Relaxed crystal structures

CaGaGeH (P3m1), relaxed in PBE:
{"group": "P3m1", "cell": {"a": 4.152, "c": 4.795}, "sites": [["Ca", "1a", 0, 0, 0], ["Ga", "1b", "1/3", "2/3", 0.4352], ["Ge", "1c", "2/3", "1/3", 0.5748], ["H", "1b", "1/3", "2/3", 0.07]]}

CaAlSiH (P3m1), relaxed in PBE:
{"group": "P3m1", "cell": {"a": 4.143, "c": 4.702}, "sites": [["Ca", "1a", 0, 0, 0], ["Al", "1b", "1/3", "2/3", 0.4575], ["Si", "1c", "2/3", "1/3", 0.5668], ["H", "1b", "1/3", "2/3", 0.0848]]}

La2CH2 (P-3m1), relaxed in PBE:
{"group": "P-3m1", "cell": {"a": 3.948, "c": 6.541}, "sites": [["La", "2d", "1/3", "2/3", 0.2255], ["C", "1a", 0, 0, 0], ["H", "2d", "1/3", "2/3", 0.6119]]}

CaPdH2 (P4/mmm), relaxed in PBE:
{"group": "P4/mmm", "cell": {"a": 3.729, "c": 3.529}, "sites": [["Ca", "1d", 0.5, 0.5, 0.5], ["Pd", "1a", 0, 0, 0], ["H", "2f", 0, 0.5, 0]]}

Li2PdH4 (I4/mmm), relaxed in PBE:
{"group": "I4/mmm", "cell": {"a": 4.849, "c": 5.671}, "sites": [["Li", "4d", 0, 0.5, 0.25], ["Pd", "2a", 0, 0, 0], ["H", "8h", 0.24, 0.24, 0]]}

Ca3CrN3H (P63/m), relaxed in PBE:
{"group": "P6_3/m", "cell": {"a": 7.226, "c": 5.067}, "sites": [["Ca", "6h", 0.3381, 0.2524, 0.25], ["Cr", "2c", "1/3", "2/3", 0.25], ["N", "6h", 0.1075, 0.4198, 0.25], ["H", "2b", 0, 0, 0]]}

CaYMnH6 (F-43m), relaxed in PBE:
{"group": "F-43m", "cell": {"a": 6.963}, "sites": [["Mn", "4a", 0, 0, 0], ["Ca", "4c", 0.25, 0.25, 0.25], ["Y", "4d", 0.75, 0.75, 0.75], ["H", "24f", 0.2381, 0, 0]]}

Y2CrH6 (Fm-3m), relaxed in PBE:
{"group": "Fm-3m", "cell": {"a": 6.994}, "sites": [["Y", "8c", 0.25, 0.25, 0.25], ["Cr", "4a", 0, 0, 0], ["H", "24e", 0.2462, 0, 0]]}

SrYMnH6 (P4/nmm), relaxed in PBE:
{"group": "P4/nmm", "origin": 2, "cell": {"a": 5.051, "c": 7.259}, "sites": [["Y", "2a", 0.75, 0.25, 0], ["Sr", "2b", 0.75, 0.25, 0.5], ["Mn", "2c", 0.25, 0.25, 0.2185], ["H", "8j", 0.4834, 0.4834, 0.223], ["H", "2c", 0.25, 0.25, 0.9919], ["H", "2c", 0.25, 0.25, 0.4512]]}

BaLaMnH6 (P4/nmm), relaxed in PBE:
{"group": "P4/nmm", "origin": 2, "cell": {"a": 5.362, "c": 7.682}, "sites": [["La", "2a", 0.75, 0.25, 0], ["Ba", "2b", 0.75, 0.25, 0.5], ["Mn", "2c", 0.25, 0.25, 0.2177], ["H", "8j", 0.4726, 0.4726, 0.222], ["H", "2c", 0.25, 0.25, 1], ["H", "2c", 0.25, 0.25, 0.4396]]}

Sr2RhH5 (I4mm), relaxed in PBE:
{"group": "I4mm", "cell": {"a": 5.357, "c": 7.781}, "sites": [["Sr", "4b", 0, 0.5, 0.26], ["Rh", "2a", 0, 0, 0.0194], ["H", "8c", 0.222, 0.222, 1.0052], ["H", "2a", 0, 0, 0.2511]]}

Sr2CoH5 (I4mm), relaxed in PBE:
{"group": "I4mm", "cell": {"a": 5.246, "c": 7.557}, "sites": [["Sr", "4b", 0, 0.5, 0.243], ["Co", "2a", 0, 0, 0.0066], ["H", "8c", 0.2118, 0.2118, 0.9889], ["H", "2a", 0, 0, 0.2259]]}

NaBa2MnH6 (Fm-3m), relaxed in PBE:
{"group": "Fm-3m", "cell": {"a": 8.053}, "sites": [["Mn", "4a", 0, 0, 0], ["Na", "4b", 0.5, 0.5, 0.5], ["Ba", "8c", 0.25, 0.25, 0.25], ["H", "24e", 0.2161, 0, 0]]}

LiSr2MnH6 (Fm-3m), relaxed in PBE:
{"group": "Fm-3m", "cell": {"a": 7.504}, "sites": [["Mn", "4a", 0, 0, 0], ["Li", "4b", 0.5, 0.5, 0.5], ["Sr", "8c", 0.25, 0.25, 0.25], ["H", "24e", 0.2311, 0, 0]]}

NaBaPdH3 (P63/mmc), relaxed in PBE:
{"group": "P6_3/mmc", "cell": {"a": 6.09, "c": 6.129}, "sites": [["Na", "2a", 0, 0, 0], ["Pd", "2c", "1/3", "2/3", 0.25], ["Ba", "2d", "1/3", "2/3", 0.75], ["H", "6h", 0.1688, 0.3376, 0.25]]}
